Relaxed point defects in NdAl3C3 (R3m)

Each is one defect in a periodic cell, named by the atoms that it adds and removes. Nearby atoms may have rearranged, and its site needn't be the most stable one. Unless it was free, the lattice is the bulk crystal's, which may come from another functional.

C in place of one Nd atom (Al27C28Nd8, charge +1), loosely relaxed in r2SCAN+rVV10:
63
Lattice="-1.7333 -5.0036 8.8709 -3.4666 -4.0029 -8.8709 5.1999 -9.0064 0" pbc="T T T"
C 1.743 -13.011 -6.918
C 0.017 -9.996 -6.929
C -1.738 -6.989 -6.935
Al 0.038 -12.028 -6.393
Al -1.733 -8.968 -6.39
Al -3.455 -5.984 -6.373
Al 0.01 -9.991 -4.68
Al 1.74 -13.009 -4.602
Al -1.738 -7.004 -4.623
C 0.002 -12.007 -4.36
C -1.728 -9.002 -4.356
C 1.742 -9.001 -4.374
C -0.021 -5.986 -4.351
C -3.447 -6 -4.33
C -1.725 -3.014 -4.329
Al 1.739 -8.684 -2.48
Al 0.233 -6.134 -2.45
Al -0.071 -11.963 -2.4
Al -1.728 -9.012 -2.369
Al -3.457 -6.087 -2.389
Al -1.663 -2.973 -2.385
C -1.728 -11.008 -1.533
C -3.466 -8 -1.515
C 0.008 -8.006 -1.545
C 3.465 -8 -1.538
C 1.738 -5.002 -1.54
C -0.008 -2.002 -1.513
C 0.427 -13.755 -1.389
C 1.726 -11.523 -1.385
C -2.141 -4.77 -1.403
C 1.747 -13.032 -1.342
Nd 0.039 -15.934 0.037
Nd -1.635 -13.022 0.034
Nd 0.055 -10.074 0.037
Nd 3.402 -10.076 0.03
Nd -3.469 -10.002 0.041
Nd -1.791 -6.91 0.068
Nd -0.109 -3.994 0.069
Nd 1.722 -6.992 0.174
C -1.744 -9.006 1.937
C 1.734 -9.02 1.946
C -0.009 -5.994 1.94
C 1.74 -15.071 2.03
C -0.049 -11.976 2.019
C 3.52 -11.979 2.029
Al 0.094 -13.975 2.417
Al 1.752 -11.099 2.417
Al -1.764 -10.986 2.466
Al -3.471 -8.024 2.499
Al -0.029 -8.018 2.482
Al -1.807 -4.957 2.459
Al -0.02 -11.991 4.119
Al 1.746 -15.026 4.208
Al 3.487 -12.005 4.207
Al 1.727 -9.016 4.19
Al -0.015 -5.991 4.215
Al -1.733 -8.994 4.252
C 1.736 -11.011 4.496
C 0.003 -8.006 4.516
C -1.732 -5.001 4.528
Al 1.475 -11.162 6.394
Al 0.007 -8.004 6.503
Al -1.74 -4.999 6.497

C in place of one Nd atom (Al27C28Nd8, charge -1), loosely relaxed in r2SCAN+rVV10:
63
Lattice="-1.7333 -5.0036 8.8709 -3.4666 -4.0029 -8.8709 5.1999 -9.0064 0" pbc="T T T"
C 1.767 -12.993 -6.917
C 0.032 -9.991 -6.921
C -1.705 -6.992 -6.926
Al 0.015 -12.036 -6.403
Al -1.754 -8.999 -6.384
Al -3.438 -5.992 -6.379
Al 0.042 -9.978 -4.707
Al 1.761 -12.994 -4.642
Al -1.698 -7.002 -4.641
C 0.016 -12.006 -4.368
C 1.76 -8.991 -4.372
C -1.708 -9.005 -4.348
C -3.425 -5.989 -4.328
C 0.022 -6.007 -4.346
C -1.714 -3.012 -4.331
Al 0.089 -11.785 -2.418
Al -1.671 -8.982 -2.352
Al 1.734 -8.989 -2.39
Al -3.16 -5.989 -2.384
Al 0.036 -6.013 -2.363
Al -1.813 -3.067 -2.348
C -0.439 -14.098 -1.872
C 1.764 -10.944 -1.621
C -1.59 -5.022 -1.625
C -1.687 -11.024 -1.515
C -3.438 -7.961 -1.507
C 0.015 -8.013 -1.52
C 3.477 -7.989 -1.514
C 1.73 -5.011 -1.498
C 0.021 -1.984 -1.506
C 0.662 -13.778 -1.334
Nd 0.074 -10.083 0.046
Nd 3.431 -10.095 -0.012
Nd -3.435 -9.991 0.016
Nd 1.713 -7.014 0.049
Nd -0.102 -3.982 -0.001
Nd 0.041 -16.001 0.107
Nd -1.753 -6.901 0.057
Nd -1.723 -12.982 0.181
C 1.765 -15.055 2.036
C -0.035 -11.985 2.001
C -1.724 -8.997 1.972
C 1.742 -9.027 1.974
C -0.002 -6.002 1.987
C 3.528 -11.978 2.057
Al 0.128 -13.968 2.438
Al 1.755 -11.103 2.439
Al -1.717 -10.958 2.501
Al -3.423 -8.01 2.51
Al -0.009 -8.021 2.495
Al -1.778 -4.955 2.474
Al 1.752 -15.024 4.238
Al -0.018 -12.016 4.158
Al 3.494 -11.995 4.235
Al 1.742 -9.034 4.207
Al -0.003 -5.999 4.234
Al -1.727 -9.005 4.29
C 1.72 -11.037 4.494
C 0.02 -8.014 4.544
C -1.715 -4.998 4.55
Al 1.456 -11.115 6.43
Al 0.038 -8.026 6.531
Al -1.73 -4.976 6.518

C in place of one Nd atom (Al27C28Nd8, charge -3), loosely relaxed in r2SCAN+rVV10:
63
Lattice="-1.7333 -5.0036 8.8709 -3.4666 -4.0029 -8.8709 5.1999 -9.0064 0" pbc="T T T"
C 1.753 -12.998 -6.862
C -0.001 -9.989 -6.903
C -1.717 -6.99 -6.893
Al 0.002 -12.028 -6.405
Al -1.743 -8.998 -6.394
Al -3.453 -5.995 -6.39
Al 1.749 -13 -4.651
Al 0.033 -9.97 -4.713
Al -1.71 -7.004 -4.651
C 0.007 -11.999 -4.371
C -1.711 -9.003 -4.351
C 1.754 -8.99 -4.38
C -3.442 -5.993 -4.329
C 0.017 -6.008 -4.343
C -1.719 -3.02 -4.328
Al 0.064 -11.772 -2.421
Al 1.746 -8.982 -2.394
Al -3.206 -6.04 -2.377
Al 0.031 -6.021 -2.354
Al -1.698 -8.972 -2.343
Al -1.814 -3.067 -2.343
C -0.268 -13.997 -1.937
C 1.757 -10.956 -1.635
C -3.42 -7.977 -1.578
C 3.516 -7.983 -1.569
C -1.622 -5.018 -1.648
C 0.024 -1.991 -1.551
C -1.672 -11.001 -1.529
C 0.021 -8.003 -1.52
C 1.769 -5.017 -1.514
C 0.65 -13.892 -1.046
Nd 0.06 -10.052 0.048
Nd 3.424 -10.087 -0.011
Nd -3.463 -10.004 0.038
Nd -0.078 -3.99 0.006
Nd 0.034 -16.031 0.144
Nd -1.678 -13.009 0.115
Nd 1.735 -7.015 0.051
Nd -1.785 -6.882 0.065
C -0.04 -11.972 2.007
C -1.727 -8.999 1.974
C 1.723 -9.017 1.979
C -0.005 -5.997 1.986
C 1.763 -15.062 2.075
C 3.514 -11.982 2.054
Al 0.119 -13.962 2.408
Al 1.747 -11.098 2.426
Al -1.723 -10.972 2.498
Al -3.428 -8.016 2.514
Al -0.01 -8.013 2.488
Al -1.783 -4.955 2.463
Al 1.749 -15.026 4.226
Al -0.017 -12.013 4.157
Al 3.484 -11.997 4.221
Al 1.735 -9.033 4.205
Al -0.003 -5.993 4.229
Al -1.728 -9.007 4.298
C 1.714 -11.035 4.477
C 0.018 -8.011 4.541
C -1.717 -4.999 4.536
Al 1.556 -11.095 6.419
Al 0.033 -8.009 6.542
Al -1.709 -4.972 6.516

C in place of one Nd atom (Al27C28Nd8, charge -2, atomic moments summing to 0.5 μB), loosely relaxed in r2SCAN+rVV10:
63
Lattice="-1.7333 -5.0036 8.8709 -3.4666 -4.0029 -8.8709 5.1999 -9.0064 0" pbc="T T T"
C 1.758 -12.995 -6.88
C 0.011 -9.991 -6.909
C -1.715 -6.989 -6.902
Al 0.003 -12.032 -6.404
Al -1.748 -8.996 -6.393
Al -3.45 -5.992 -6.385
Al 0.037 -9.972 -4.714
Al 1.752 -12.997 -4.645
Al -1.706 -7.002 -4.65
C 0.008 -12.002 -4.372
C -1.71 -9.003 -4.351
C 1.757 -8.991 -4.377
C -3.44 -5.991 -4.327
C 0.018 -6.007 -4.345
C -1.717 -3.018 -4.327
Al 0.064 -11.772 -2.425
Al 1.739 -8.985 -2.394
Al -3.195 -6.034 -2.38
Al 0.03 -6.02 -2.363
Al -1.687 -8.975 -2.349
Al -1.818 -3.072 -2.346
C -0.295 -14.01 -1.921
C 1.755 -10.958 -1.631
C -3.427 -7.975 -1.55
C -1.618 -5.02 -1.641
C -1.682 -11.008 -1.531
C 0.018 -8.005 -1.522
C 3.505 -7.983 -1.55
C 1.762 -5.009 -1.514
C 0.023 -1.991 -1.533
C 0.655 -13.863 -1.073
Nd 0.058 -10.066 0.048
Nd 3.425 -10.094 -0.016
Nd -3.449 -10.004 0.03
Nd 1.727 -7.011 0.04
Nd -0.084 -3.988 0.001
Nd 0.034 -16.027 0.142
Nd -1.689 -12.998 0.138
Nd -1.78 -6.886 0.063
C -0.041 -11.975 2.007
C -1.727 -8.998 1.972
C 1.73 -9.021 1.971
C -0.005 -5.997 1.982
C 1.765 -15.064 2.068
C 3.52 -11.98 2.052
Al 0.124 -13.962 2.418
Al 1.748 -11.101 2.428
Al -1.722 -10.967 2.499
Al -3.425 -8.016 2.517
Al -0.012 -8.014 2.485
Al -1.782 -4.955 2.467
Al 1.751 -15.027 4.231
Al -0.017 -12.013 4.158
Al 3.487 -11.997 4.225
Al 1.736 -9.035 4.2
Al -0.003 -5.995 4.229
Al -1.727 -9.006 4.297
C 1.716 -11.036 4.478
C 0.018 -8.011 4.538
C -1.716 -4.999 4.542
Al 1.539 -11.092 6.418
Al 0.039 -8.017 6.533
Al -1.713 -4.973 6.517

C in place of one Al atom (Al26C28Nd9, charge +1), loosely relaxed in r2SCAN+rVV10:
63
Lattice="-1.7333 -5.0036 8.8709 -3.4666 -4.0029 -8.8709 5.1999 -9.0064 0" pbc="T T T"
C 1.737 -13.015 -7.273
C 0.013 -10.043 -6.868
C -1.757 -6.977 -6.876
Al 0.13 -12.084 -6.441
Al -1.728 -9.008 -6.386
Al -3.461 -5.863 -6.445
Al 0.074 -10.034 -4.685
Al -1.718 -6.924 -4.681
C 1.738 -13.011 -4.366
C 0.395 -12.234 -4.374
C -1.72 -9.004 -4.37
C 1.737 -8.988 -4.359
C -3.451 -5.56 -4.372
C -2.113 -3.237 -4.373
C 0.02 -6.014 -4.346
Al 0.05 -12.036 -2.367
Al -1.707 -8.992 -2.407
Al 1.73 -8.991 -2.387
Al 0.004 -6.009 -2.366
Al -3.458 -5.94 -2.355
Al -1.789 -3.045 -2.357
C -1.702 -11.027 -1.623
C -3.459 -7.979 -1.624
C 3.458 -8.004 -1.567
C -0.021 -2.021 -1.624
C -0.003 -13.988 -1.539
C 1.72 -11.019 -1.541
C 0.004 -8.002 -1.533
C -1.741 -5.001 -1.51
C 1.732 -5.01 -1.535
Nd -3.473 -10.007 -0.078
Nd -0.008 -16.019 -0.04
Nd -1.741 -13.009 -0.015
Nd 1.724 -13.001 0.046
Nd 0.002 -10 -0.019
Nd 3.474 -9.997 -0.04
Nd -1.741 -7.018 0.02
Nd 1.741 -7.004 0.017
Nd 0.009 -3.992 0.016
C -0.003 -12.007 1.936
C 0.003 -6.007 1.942
C 1.728 -15.045 2.001
C 3.49 -11.99 2.004
C -1.769 -9.001 1.997
C 1.768 -8.999 2.005
Al -3.587 -8.084 2.424
Al -0.002 -14.001 2.465
Al -1.722 -11.014 2.461
Al 1.725 -11.01 2.466
Al 0.005 -8.008 2.486
Al -1.726 -5.009 2.481
Al 1.664 -15.032 4.185
Al -0.001 -12.007 4.226
Al 3.45 -11.938 4.184
Al -1.795 -9.059 4.19
Al 1.795 -9.056 4.186
Al 0.004 -6.007 4.222
C 1.721 -11.018 4.514
C 0.007 -8.019 4.501
C -1.733 -5.004 4.495
Al 1.72 -11.014 6.487
Al -0.001 -8.036 6.465
Al -1.748 -4.994 6.452

Nd in place of one C atom (Al27C26Nd10, charge +1), relaxed in r2SCAN+rVV10:
63
Lattice="-1.7333 -5.0036 8.8709 -3.4666 -4.0029 -8.8709 5.1999 -9.0064 0" pbc="T T T"
C 1.741 -13.008 -6.92
C -0.012 -9.985 -6.874
C -1.737 -6.974 -6.898
Al 0.02 -12.039 -6.441
Al -1.742 -8.948 -6.403
Al -3.432 -5.979 -6.373
Al -0.079 -10.057 -4.763
Al 1.732 -13.005 -4.622
Al -1.738 -6.997 -4.6
C 0.006 -12.023 -4.368
C -1.736 -9 -4.36
C -1.733 -3.035 -4.36
C 1.743 -9.003 -4.292
C -3.441 -5.985 -4.342
C -0.025 -5.985 -4.337
Al 1.02 -9.4 -2.488
Al -0.023 -12.001 -2.366
Al -1.729 -9.021 -2.358
Al -3.436 -5.982 -2.362
Al -0.019 -5.972 -2.357
Al -1.72 -3.015 -2.384
C 1.743 -11.027 -1.585
C -3.41 -7.997 -1.575
C -0.028 -8.001 -1.56
C -1.716 -4.998 -1.579
C 0.014 -2.005 -1.596
C 0.054 -13.976 -1.532
C -1.714 -10.994 -1.546
C 1.708 -4.941 -1.539
Nd 1.75 -12.983 0.032
Nd -1.727 -6.961 0.049
Nd 0.046 -15.973 0.097
Nd -1.738 -12.943 0.14
Nd 3.471 -10.076 0.103
Nd -3.452 -10.006 0.139
Nd 1.706 -6.956 0.105
Nd -0.018 -3.988 0.057
Nd -0.002 -10.001 0.162
C 1.702 -15.006 2.023
C -0.02 -11.991 2.049
C -1.745 -9.005 1.974
C 1.711 -9.019 2.021
C -0.01 -5.987 1.999
C 3.459 -11.972 2.053
Al -0.001 -13.996 2.496
Al -1.772 -10.977 2.517
Al 1.732 -11.022 2.516
Al -3.463 -8.05 2.482
Al -0.032 -8.021 2.475
Al -1.741 -4.985 2.466
Al 1.727 -15.118 4.142
Al 0.053 -6.036 4.104
Al -0.094 -11.961 4.185
Al 3.553 -11.962 4.183
Al 1.732 -8.958 4.16
Al -1.732 -8.996 4.262
C 0.003 -8.009 4.514
C 1.734 -11.075 4.62
C -1.743 -5.008 4.56
Nd 1.729 -13.133 6.215
Al -1.024 -5.38 6.376
Al 1.729 -10.335 6.48
Al 0.031 -7.991 6.511

Nd in place of one C atom (Al27C26Nd10, charge +3), loosely relaxed in r2SCAN+rVV10:
63
Lattice="-1.7333 -5.0036 8.8709 -3.4666 -4.0029 -8.8709 5.1999 -9.0064 0" pbc="T T T"
C 1.745 -13.014 -6.951
C 0.001 -9.982 -6.866
C -1.734 -6.985 -6.922
Al 0.041 -12.028 -6.442
Al -1.747 -8.952 -6.391
Al -3.42 -5.979 -6.376
Al -0.07 -10.044 -4.758
Al 1.736 -13.009 -4.6
Al -1.738 -7.001 -4.591
C 0.017 -12.014 -4.376
C -1.732 -9 -4.36
C -3.44 -5.987 -4.351
C 1.772 -8.974 -4.262
C -0.032 -5.984 -4.336
C -1.733 -3.031 -4.349
Al 1.055 -9.389 -2.472
Al -0.027 -11.989 -2.384
Al -1.729 -9.04 -2.37
Al -3.445 -6.008 -2.375
Al -0.016 -5.996 -2.362
Al -1.718 -3.023 -2.373
C -3.425 -8.012 -1.564
C -0.042 -8.017 -1.557
C 1.723 -4.969 -1.559
C 0.028 -2.034 -1.559
C 0.035 -13.992 -1.549
C -1.705 -11.024 -1.545
C 1.736 -11.048 -1.545
C -1.722 -5.01 -1.54
Nd 1.72 -12.998 0.002
Nd -1.727 -6.979 0.048
Nd -0.011 -4.014 0.05
Nd 0.073 -15.982 0.11
Nd 3.479 -10.076 0.104
Nd -3.434 -10.019 0.129
Nd 1.673 -6.966 0.113
Nd -1.752 -13 0.16
Nd -0.017 -9.987 0.156
C 1.706 -15.017 2.026
C -0.017 -11.996 2.049
C 3.458 -11.984 2.026
C -1.748 -9.013 1.954
C 1.718 -9.014 2.004
C -0.028 -5.986 2.008
Al 0.013 -13.991 2.507
Al -1.777 -10.979 2.519
Al 1.725 -11.023 2.504
Al -3.462 -8.055 2.495
Al -0.051 -8.014 2.477
Al -1.754 -4.992 2.474
Al 1.734 -8.921 4.109
Al 0.052 -6.031 4.109
Al 1.73 -15.11 4.175
Al 3.553 -11.954 4.17
Al -0.096 -11.949 4.185
Al -1.737 -9.001 4.278
C -0.002 -8.005 4.51
C 1.729 -11.047 4.603
C -1.762 -4.985 4.588
Nd 1.743 -13.006 6.257
Al 1.729 -10.215 6.392
Al -1.041 -5.4 6.375
Al 0.033 -7.99 6.501

Nd in place of one C atom (Al27C26Nd10, charge +5), loosely relaxed in r2SCAN+rVV10:
63
Lattice="-1.7333 -5.0036 8.8709 -3.4666 -4.0029 -8.8709 5.1999 -9.0064 0" pbc="T T T"
C 1.803 -12.973 -6.952
C 0.069 -9.977 -6.909
C -1.689 -6.997 -6.902
Al 0.146 -11.938 -6.681
Al -1.709 -9.024 -6.409
Al -3.45 -5.998 -6.415
Al 1.857 -12.979 -4.682
Al 0.101 -9.897 -4.705
Al -1.721 -7.013 -4.699
C -1.68 -9.054 -4.376
C 1.808 -9.07 -4.377
C -3.464 -5.961 -4.388
C -1.743 -2.93 -4.369
C 0.081 -5.976 -4.343
Al -1.664 -9.004 -2.389
Al 1.798 -8.995 -2.387
Al -3.39 -5.956 -2.406
Al -1.668 -2.992 -2.376
Al -0.177 -6.118 -2.339
Al 0.268 -11.876 -2.174
C 0.065 -13.93 -1.674
C -1.606 -11.018 -1.67
C -3.388 -8.006 -1.562
C 0.046 -8.015 -1.554
C 1.856 -10.948 -1.471
C 3.544 -8.001 -1.54
C -1.701 -4.99 -1.54
C 0.069 -1.971 -1.507
Nd 0.115 -15.981 -0.087
Nd 1.76 -6.974 -0.056
Nd -1.688 -12.998 -0.015
Nd 3.55 -9.99 -0.014
Nd -1.698 -6.996 0.04
Nd 0.052 -4.006 0.024
Nd 1.811 -12.99 0.088
Nd -3.38 -9.981 0.067
Nd 0.067 -9.949 0.06
C 1.806 -14.984 1.895
C 1.851 -8.945 1.943
C 0.032 -12.028 1.959
C 3.492 -11.991 1.97
C -1.714 -9.002 1.979
C 0.044 -6.023 1.98
Al 0.101 -14.078 2.405
Al -1.688 -11.012 2.442
Al -3.461 -7.904 2.423
Al 1.77 -10.957 2.472
Al 0.058 -8.017 2.476
Al -1.682 -4.998 2.47
Al 0.006 -12.212 4.064
Al -1.901 -8.931 4.07
Al 1.802 -14.983 4.248
Al 3.488 -12.028 4.193
Al 0.005 -5.995 4.193
C 1.601 -11.083 4.542
Nd 2.198 -8.715 4.542
C -1.686 -4.994 4.511
C -0.134 -8.101 4.561
Al -0.045 -10.045 5.222
Al 1.903 -11.13 6.525
Al -1.64 -5.001 6.488
Al -0.008 -7.817 6.553
C 0.056 -9.981 7.177

Nd in place of one C atom (Al27C26Nd10, charge +7), loosely relaxed in r2SCAN+rVV10:
63
Lattice="-1.7333 -5.0036 8.8709 -3.4666 -4.0029 -8.8709 5.1999 -9.0064 0" pbc="T T T"
C 1.739 -13.01 -6.986
C -0.003 -10.007 -6.884
C -1.734 -6.976 -6.945
Al 0.071 -12.047 -6.385
Al -1.735 -8.892 -6.368
Al -3.397 -5.972 -6.375
Al -0.082 -10.053 -4.767
Al -1.735 -6.98 -4.555
Al 1.743 -13.01 -4.547
C 0.017 -12.013 -4.353
C -1.724 -8.986 -4.356
C -3.439 -5.977 -4.352
C -1.739 -3.035 -4.353
C 1.782 -8.974 -4.275
C -0.03 -5.984 -4.327
Al 1.03 -9.422 -2.499
Al -0.032 -11.988 -2.375
Al -1.733 -9.042 -2.376
Al -3.474 -6.017 -2.38
Al 0.051 -6.031 -2.359
Al -1.723 -2.987 -2.382
C 0.011 -14.014 -1.51
C -1.725 -11.012 -1.536
C 1.744 -11.01 -1.511
C -3.471 -8 -1.545
C 0.016 -8.019 -1.51
C -1.734 -4.998 -1.529
C 1.754 -5.019 -1.508
C -0.003 -1.997 -1.547
Nd 1.721 -13 -0.04
Nd -1.724 -6.995 -0.001
Nd 0.001 -4.005 -0.004
Nd -1.738 -12.978 0.147
Nd -3.462 -10.007 0.111
Nd -0.031 -10.017 0.147
Nd 0.075 -15.954 0.187
Nd 3.452 -10.089 0.178
Nd 1.67 -6.966 0.311
C -1.753 -9.017 1.926
C 1.705 -15.035 1.971
C -0.019 -11.995 2.034
C 3.473 -11.969 1.972
C 1.737 -9.002 1.986
C 0.006 -6.003 1.953
Al -1.75 -4.989 2.441
Al 0.011 -13.97 2.508
Al -1.798 -10.967 2.523
Al 1.709 -11.032 2.507
Al -3.455 -8.081 2.495
Al -0.094 -8.057 2.503
Al 1.737 -15.135 4.144
Al 3.576 -11.943 4.147
Al 1.735 -8.911 4.107
Al 0.079 -6.045 4.103
Al -0.111 -11.939 4.165
Al -1.752 -9.013 4.315
C -0.009 -8.016 4.515
C 1.734 -11.057 4.594
C -1.754 -4.987 4.55
Nd 1.717 -13.008 6.168
Al 1.743 -10.198 6.376
Al -1.047 -5.395 6.351
Al 0.035 -7.985 6.494

Nd in place of one C atom (Al27C26Nd10, charge +4, atomic moments summing to 0.4 μB), loosely relaxed in r2SCAN+rVV10:
63
Lattice="-1.7333 -5.0036 8.8709 -3.4666 -4.0029 -8.8709 5.1999 -9.0064 0" pbc="T T T"
C 1.745 -13.012 -6.967
C -0.001 -9.987 -6.866
C -1.734 -6.982 -6.926
Al 0.05 -12.028 -6.422
Al -1.744 -8.938 -6.382
Al -3.412 -5.976 -6.378
Al -0.07 -10.038 -4.763
Al 1.737 -13.008 -4.584
Al -1.738 -6.995 -4.582
C 0.016 -12.01 -4.372
C -1.732 -8.995 -4.356
C 1.771 -8.976 -4.272
C -3.438 -5.982 -4.349
C -0.031 -5.984 -4.333
C -1.735 -3.033 -4.345
Al 1.06 -9.404 -2.479
Al -0.032 -11.991 -2.385
Al -1.727 -9.05 -2.371
Al -3.454 -6.014 -2.374
Al 0.007 -6.014 -2.364
Al -1.724 -3.015 -2.371
C 0.022 -14.001 -1.55
C -1.709 -11.035 -1.54
C 1.728 -11.045 -1.543
C -3.423 -8.017 -1.546
C -0.016 -8.027 -1.541
C -1.728 -5.016 -1.523
C 1.733 -4.994 -1.545
C 0.021 -2.045 -1.541
Nd 1.723 -12.999 -0.014
Nd -1.732 -6.982 0.04
Nd -0.01 -4.006 0.039
Nd 0.075 -15.972 0.119
Nd 3.473 -10.062 0.113
Nd -3.433 -10.013 0.123
Nd -0.023 -10 0.149
Nd -1.741 -12.991 0.157
Nd 1.667 -6.967 0.171
C -1.752 -9.014 1.949
C 1.714 -15.025 2.02
C -0.016 -11.997 2.047
C 3.471 -11.978 2.012
C 1.723 -9.006 1.998
C -0.021 -5.985 1.992
Al 0.016 -13.992 2.5
Al -1.783 -10.977 2.519
Al 1.726 -11.022 2.496
Al -3.462 -8.059 2.496
Al -0.065 -8.022 2.487
Al -1.754 -4.99 2.47
Al 1.733 -8.915 4.103
Al 0.052 -6.027 4.119
Al 1.731 -15.117 4.165
Al -0.101 -11.946 4.166
Al 3.562 -11.945 4.157
Al -1.742 -9.004 4.288
C -0.006 -8.005 4.513
C 1.73 -11.039 4.593
C -1.766 -4.981 4.588
Nd 1.73 -12.99 6.202
Al 1.732 -10.209 6.387
Al -1.061 -5.395 6.391
Al 0.033 -7.993 6.5

Nd in place of one C atom (Al27C26Nd10, charge +6, atomic moments summing to 0.4 μB), loosely relaxed in r2SCAN+rVV10:
63
Lattice="-1.7333 -5.0036 8.8709 -3.4666 -4.0029 -8.8709 5.1999 -9.0064 0" pbc="T T T"
C 1.746 -13.014 -6.968
C -0.001 -9.995 -6.884
C -1.732 -6.977 -6.935
Al 0.06 -12.039 -6.401
Al -1.742 -8.911 -6.376
Al -3.406 -5.977 -6.373
Al -0.076 -10.045 -4.771
Al 1.741 -13.01 -4.582
Al -1.736 -6.985 -4.57
C 0.013 -12.011 -4.361
C -1.728 -8.99 -4.355
C -1.736 -3.038 -4.35
C 1.77 -8.98 -4.272
C -3.436 -5.978 -4.348
C -0.03 -5.983 -4.325
Al 1.031 -9.409 -2.491
Al -0.036 -11.988 -2.382
Al -1.732 -9.038 -2.373
Al -3.472 -6.01 -2.383
Al 0.031 -6.018 -2.36
Al -1.729 -2.991 -2.385
C 0.011 -14.01 -1.511
C -1.722 -11.012 -1.537
C 1.741 -11.011 -1.514
C -3.455 -8.002 -1.539
C 0.002 -8.013 -1.503
C -1.736 -4.997 -1.517
C 1.742 -5 -1.503
C 0.004 -2.002 -1.542
Nd 1.723 -12.998 -0.023
Nd -1.732 -6.986 0.014
Nd -0.01 -3.999 0.012
Nd 0.073 -15.973 0.146
Nd 3.468 -10.086 0.143
Nd -3.452 -10.013 0.128
Nd -1.739 -12.978 0.153
Nd -0.029 -10.017 0.152
Nd 1.685 -6.969 0.234
C -1.75 -9.018 1.936
C 1.71 -15.031 1.995
C -0.018 -11.995 2.041
C 3.474 -11.976 1.997
C 1.73 -9.009 1.985
C -0.005 -5.998 1.963
Al 0.016 -13.98 2.506
Al -1.788 -10.973 2.525
Al 1.72 -11.033 2.506
Al -3.455 -8.071 2.495
Al -0.08 -8.04 2.494
Al -1.751 -4.989 2.456
Al 1.732 -15.134 4.139
Al 3.573 -11.942 4.147
Al 1.734 -8.921 4.104
Al 0.07 -6.04 4.1
Al -0.108 -11.943 4.169
Al -1.747 -9.009 4.299
C -0.006 -8.012 4.514
C 1.732 -11.053 4.599
C -1.761 -4.985 4.574
Nd 1.735 -13.029 6.153
Al 1.734 -10.215 6.387
Al -1.035 -5.398 6.364
Al 0.035 -7.986 6.495
